Relaxed structures from a DFT study of B on Al's site next to interstitial H in AlN (P63mc)

They can include metastable forms, forms that only their symmetry keeps from distorting, and reference structures, such as a clean host or a free molecule. Many lattices were held, and may come from another functional. Learned potentials proposed many of the starting structures, and made any amorphous part.

A supercell with the defect (35 Al, 1 B, 1 H and 36 N atoms, charge -1), relaxed in r2SCAN:
73
Lattice="-7.7678 -2.6908 -4.9789 7.7678 2.6908 -4.9789 4.6607 -8.0725 4.9789" pbc="T T T"
N -1.55 -0.889 -8.054
N 1.568 -0.906 -8.038
Al 0.001 -1.804 -7.471
N 1.383 -4.592 -5.618
N -1.602 -4.482 -5.55
N -0.016 -1.803 -5.574
N 4.661 0.862 -5.555
N 4.565 -4.396 -5.519
N 3.133 -1.926 -5.517
N -3.125 -1.778 -5.545
Al 1.528 -6.271 -4.995
Al 4.601 -6.221 -4.969
Al -3.13 -3.583 -4.967
Al 0.006 -3.615 -5.005
Al 1.57 -0.981 -4.969
Al 4.698 -0.952 -4.952
Al -1.555 -0.899 -4.971
Al 6.208 1.789 -4.977
B 3.743 -3.222 -4.72
H 4.724 -2.655 -4.279
N 3.173 -3.551 -3.219
N -4.682 -6.293 -3.103
N -1.573 -6.281 -3.076
N 1.554 -6.29 -3.084
N 4.663 -6.274 -3.068
N 7.768 -6.286 -3.066
N -3.125 -3.603 -3.065
N 0.004 -3.569 -3.104
N -1.556 -0.9 -3.07
N 1.558 -0.895 -3.07
N 7.773 -0.889 -3.115
N 6.263 -3.592 -3.039
N 4.68 -0.855 -3.039
Al 1.593 -4.461 -2.622
Al -0.012 -7.164 -2.488
Al 3.106 -7.171 -2.488
Al 6.216 -7.185 -2.476
Al -1.536 -4.476 -2.511
Al 4.686 -4.478 -2.492
Al 7.796 -4.49 -2.466
Al -3.111 -1.811 -2.476
Al 0.003 -1.793 -2.49
Al 3.123 -1.777 -2.492
Al 6.236 -1.784 -2.464
Al 4.663 0.918 -2.466
Al -3.152 -7.148 -2.449
Al -4.663 -4.542 -2.445
Al 9.309 -1.807 -2.439
N 1.59 -4.469 -0.674
N -1.585 -9.828 -0.572
N -0.022 -7.155 -0.588
N 3.11 -7.179 -0.589
N 6.218 -7.232 -0.572
N 4.659 -4.495 -0.598
N 7.75 -4.546 -0.57
N 10.861 -4.494 -0.589
N -1.484 -4.447 -0.638
N 0.008 -1.772 -0.591
N 3.09 -1.788 -0.597
Al -0.018 -8.942 0.015
Al 1.552 -6.258 -0.029
Al 4.668 -6.29 0.009
Al 7.767 -6.318 0.018
Al -1.576 -6.222 0.025
Al 0.043 -3.575 -0.034
Al 3.107 -3.59 -0.006
Al 6.217 -3.594 -0.004
Al 1.548 -0.875 0.011
N 1.563 -6.288 1.865
N 4.66 -6.263 1.919
N 7.763 -6.278 1.919
Al 3.1 -7.171 2.491
Al 6.207 -7.168 2.504

A supercell with the defect (35 Al, 1 B, 1 H and 36 N atoms, charge -1), relaxed in HSE06:
73
Lattice="-7.7678 -2.6908 -4.9789 7.7678 2.6908 -4.9789 4.6607 -8.0725 4.9789" pbc="T T T"
N -1.549 -0.889 -8.054
N 1.569 -0.906 -8.037
Al 0.002 -1.804 -7.471
N 1.38 -4.593 -5.619
N -1.604 -4.483 -5.551
N -0.016 -1.803 -5.574
N 4.661 0.863 -5.556
N 4.562 -4.39 -5.515
N 3.137 -1.932 -5.512
N -3.125 -1.778 -5.545
Al 1.527 -6.272 -4.996
Al 4.6 -6.218 -4.969
Al -3.131 -3.584 -4.968
Al 0.004 -3.616 -5.006
Al 1.572 -0.983 -4.969
Al 4.698 -0.95 -4.954
Al -1.554 -0.899 -4.971
Al 6.208 1.79 -4.978
B 3.744 -3.222 -4.718
H 4.724 -2.656 -4.266
N 3.173 -3.551 -3.227
N -4.682 -6.293 -3.103
N -1.574 -6.282 -3.075
N 1.554 -6.29 -3.084
N 4.664 -6.274 -3.068
N 7.768 -6.286 -3.066
N -3.126 -3.603 -3.063
N 0.004 -3.569 -3.104
N -1.556 -0.9 -3.07
N 1.558 -0.895 -3.069
N 7.773 -0.889 -3.116
N 6.264 -3.592 -3.04
N 4.68 -0.853 -3.039
Al 1.594 -4.461 -2.625
Al -0.012 -7.164 -2.489
Al 3.106 -7.17 -2.489
Al 6.216 -7.185 -2.476
Al -1.537 -4.477 -2.511
Al 4.685 -4.476 -2.495
Al 7.796 -4.489 -2.466
Al -3.111 -1.811 -2.477
Al 0.003 -1.793 -2.49
Al 3.124 -1.779 -2.495
Al 6.236 -1.784 -2.466
Al 4.663 0.918 -2.466
Al -3.153 -7.146 -2.447
Al -4.662 -4.543 -2.442
Al 9.308 -1.808 -2.439
N 1.59 -4.469 -0.676
N -1.586 -9.826 -0.571
N -0.021 -7.156 -0.589
N 3.111 -7.179 -0.589
N 6.219 -7.233 -0.571
N 4.658 -4.495 -0.599
N 7.749 -4.547 -0.57
N 10.861 -4.493 -0.589
N -1.485 -4.448 -0.637
N 0.008 -1.772 -0.591
N 3.089 -1.788 -0.598
Al -0.017 -8.942 0.015
Al 1.553 -6.258 -0.03
Al 4.668 -6.29 0.009
Al 7.766 -6.319 0.018
Al -1.574 -6.224 0.023
Al 0.043 -3.576 -0.035
Al 3.107 -3.59 -0.006
Al 6.216 -3.594 -0.004
Al 1.548 -0.875 0.011
N 1.563 -6.288 1.864
N 4.66 -6.261 1.92
N 7.763 -6.278 1.92
Al 3.1 -7.17 2.49
Al 6.207 -7.168 2.504

A supercell with the defect (35 Al, 1 B, 1 H and 36 N atoms, charge -1), relaxed in PBEsol:
73
Lattice="-7.7678 -2.6908 -4.9789 7.7678 2.6908 -4.9789 4.6607 -8.0725 4.9789" pbc="T T T"
N -1.55 -0.89 -8.053
N 1.57 -0.906 -8.037
Al 0.002 -1.804 -7.473
N 1.405 -4.58 -5.606
N -1.6 -4.482 -5.551
N -0.018 -1.802 -5.574
N 4.66 0.86 -5.555
N 4.553 -4.389 -5.515
N 3.133 -1.941 -5.512
N -3.126 -1.778 -5.543
Al 1.531 -6.271 -4.994
Al 4.599 -6.217 -4.971
Al -3.131 -3.583 -4.968
Al 0.006 -3.613 -5.006
Al 1.573 -0.985 -4.971
Al 4.696 -0.953 -4.955
Al -1.555 -0.898 -4.97
Al 6.207 1.787 -4.978
B 3.735 -3.227 -4.721
H 4.729 -2.654 -4.255
N 3.17 -3.554 -3.233
N -4.683 -6.293 -3.105
N -1.575 -6.283 -3.075
N 1.553 -6.292 -3.083
N 4.663 -6.274 -3.068
N 7.768 -6.284 -3.065
N -3.128 -3.604 -3.064
N 0.002 -3.568 -3.105
N -1.557 -0.9 -3.069
N 1.557 -0.895 -3.07
N 7.776 -0.891 -3.114
N 6.264 -3.592 -3.039
N 4.68 -0.855 -3.039
Al 1.594 -4.46 -2.631
Al -0.013 -7.164 -2.489
Al 3.106 -7.171 -2.488
Al 6.216 -7.184 -2.476
Al -1.538 -4.477 -2.513
Al 4.683 -4.476 -2.495
Al 7.798 -4.488 -2.466
Al -3.112 -1.811 -2.477
Al 0.002 -1.793 -2.489
Al 3.124 -1.781 -2.496
Al 6.236 -1.784 -2.467
Al 4.663 0.919 -2.465
Al -3.153 -7.147 -2.447
Al -4.663 -4.543 -2.442
Al 9.312 -1.805 -2.435
N 1.591 -4.468 -0.682
N -1.588 -9.825 -0.57
N -0.023 -7.154 -0.588
N 3.111 -7.178 -0.588
N 6.219 -7.235 -0.571
N 4.66 -4.495 -0.599
N 7.752 -4.545 -0.569
N 10.861 -4.495 -0.589
N -1.485 -4.448 -0.638
N 0.008 -1.772 -0.59
N 3.089 -1.788 -0.599
Al -0.018 -8.941 0.015
Al 1.552 -6.255 -0.032
Al 4.669 -6.29 0.009
Al 7.767 -6.32 0.018
Al -1.577 -6.224 0.022
Al 0.046 -3.577 -0.036
Al 3.108 -3.59 -0.008
Al 6.217 -3.594 -0.005
Al 1.548 -0.874 0.011
N 1.563 -6.284 1.865
N 4.661 -6.26 1.921
N 7.763 -6.279 1.92
Al 3.1 -7.17 2.49
Al 6.207 -7.17 2.504

A supercell with the defect (35 Al, 1 B, 1 H and 36 N atoms, charge -1), relaxed in RPBE:
73
Lattice="-7.7678 -2.6908 -4.9789 7.7678 2.6908 -4.9789 4.6607 -8.0725 4.9789" pbc="T T T"
N -1.549 -0.889 -8.053
N 1.569 -0.905 -8.037
Al 0.002 -1.804 -7.473
N 1.413 -4.575 -5.602
N -1.599 -4.482 -5.551
N -0.017 -1.802 -5.574
N 4.66 0.86 -5.555
N 4.553 -4.393 -5.518
N 3.129 -1.939 -5.514
N -3.126 -1.777 -5.543
Al 1.531 -6.269 -4.994
Al 4.599 -6.218 -4.97
Al -3.131 -3.583 -4.969
Al 0.009 -3.614 -5.007
Al 1.572 -0.984 -4.971
Al 4.695 -0.953 -4.955
Al -1.555 -0.898 -4.97
Al 6.207 1.788 -4.978
B 3.735 -3.227 -4.72
H 4.723 -2.657 -4.264
N 3.166 -3.556 -3.229
N -4.683 -6.293 -3.106
N -1.575 -6.283 -3.076
N 1.553 -6.292 -3.082
N 4.663 -6.274 -3.068
N 7.769 -6.284 -3.064
N -3.128 -3.604 -3.064
N 0.002 -3.568 -3.105
N -1.557 -0.9 -3.068
N 1.558 -0.895 -3.069
N 7.776 -0.891 -3.114
N 6.265 -3.593 -3.039
N 4.68 -0.853 -3.038
Al 1.592 -4.461 -2.629
Al -0.013 -7.164 -2.489
Al 3.106 -7.171 -2.488
Al 6.216 -7.183 -2.476
Al -1.538 -4.477 -2.514
Al 4.683 -4.476 -2.495
Al 7.799 -4.489 -2.465
Al -3.112 -1.811 -2.477
Al 0.002 -1.793 -2.489
Al 3.124 -1.782 -2.496
Al 6.236 -1.784 -2.468
Al 4.663 0.92 -2.465
Al -3.153 -7.147 -2.448
Al -4.664 -4.543 -2.444
Al 9.313 -1.805 -2.433
N 1.591 -4.469 -0.681
N -1.587 -9.825 -0.57
N -0.023 -7.155 -0.588
N 3.11 -7.178 -0.587
N 6.219 -7.234 -0.571
N 4.66 -4.495 -0.599
N 7.753 -4.544 -0.568
N 10.861 -4.495 -0.589
N -1.485 -4.448 -0.638
N 0.008 -1.772 -0.589
N 3.089 -1.788 -0.598
Al -0.018 -8.941 0.015
Al 1.552 -6.255 -0.031
Al 4.669 -6.29 0.009
Al 7.767 -6.319 0.018
Al -1.578 -6.225 0.021
Al 0.046 -3.577 -0.035
Al 3.107 -3.59 -0.008
Al 6.218 -3.594 -0.005
Al 1.549 -0.874 0.011
N 1.564 -6.284 1.866
N 4.661 -6.261 1.921
N 7.763 -6.278 1.92
Al 3.1 -7.17 2.49
Al 6.207 -7.17 2.504
